Computed properties of ZrAuAl5 (P4/mmm)

This crystal was derived from ZrRhAl5 (P4/mmm; itself a constructed crystal) by replacing Rh by Au.

The geometry is from r2SCAN (our DFT code, 500 eV cutoff) under symmetry constraints. Values from the hybrid HISS (our DFT code) and PBEsol (our DFT code) follow a separate relaxation.

Computing times, on virtual CPUs of a shared AMD EPYC server
Method | k-points | One run
r2SCAN (our DFT code) | 8×8×5 | 25 s on 1 CPU
PBEsol (our DFT code) | 8×8×5 | 17 s on 1 CPU
r2SCAN-L (VASP) | 8×8×5 | not given
MS2 (GPAW) | 8×8×5 | not given
HISS (our DFT code) | 7×7×4 | 40 s on 2 CPUs
One run is the wall time to compute the 7-atom cell from scratch, at fixed geometry with those k-points, plus any analysis of its bands, orbitals and charges, which differs between methods.

The resistivity is only the part that phonons cause in a perfect, ordered crystal, by the Boltzmann equation with harmonic phonons and no thermal expansion. In tests, half of 74 compounds measured 1.1 to 2 times r2SCAN's value, or 1.2 to 2.1 times PBEsol's, in part from their defects. A quarter measured more, carbides often several times as much, and a few about a third less than was computed. Spin-orbit coupling is left out, and can matter with Au: in tests with Ta, W, Re, Ir and Pt, leaving it out put the resistivity 4 to 36% low. The mean over directions is the inverse of the mean conductivity, and is near a polycrystal's value. HISS tends to make a metal's bands too wide and its moments too large, so a GGA is often nearer to measurement. HISS is a doubly range-separated hybrid on PBE, with exact exchange only at middle range.

The crystal is tetragonal, P4/mmm (No. 123), with a = 4.139 Å, c = 7.242 Å. Its sites are Al 1c (1/2, 1/2, 0), 4i (0, 1/2, 0.284); Zr 1a (0, 0, 0); Au 1b (0, 0, 1/2).

Formation energy (eV/atom): r2SCAN gives −0.338, PBEsol gives −0.325
Volume per atom (Å³): r2SCAN gives 17.72, HISS gives 17.63, PBEsol gives 17.62
Resistivity from phonons at 300 K (mean over directions), in μΩ cm: PBEsol gives 41.8
Bulk modulus (GPa): PBEsol gives 106

It has no band gap in r2SCAN, and the states at the Fermi level are mainly Al p and Zr d. It has none in HISS either.

At 0 K, r2SCAN finds an imaginary vibration in a supercell of 1008 atoms, which may only come from too few k-points, though PBEsol finds no imaginary vibration in a supercell of 126 atoms.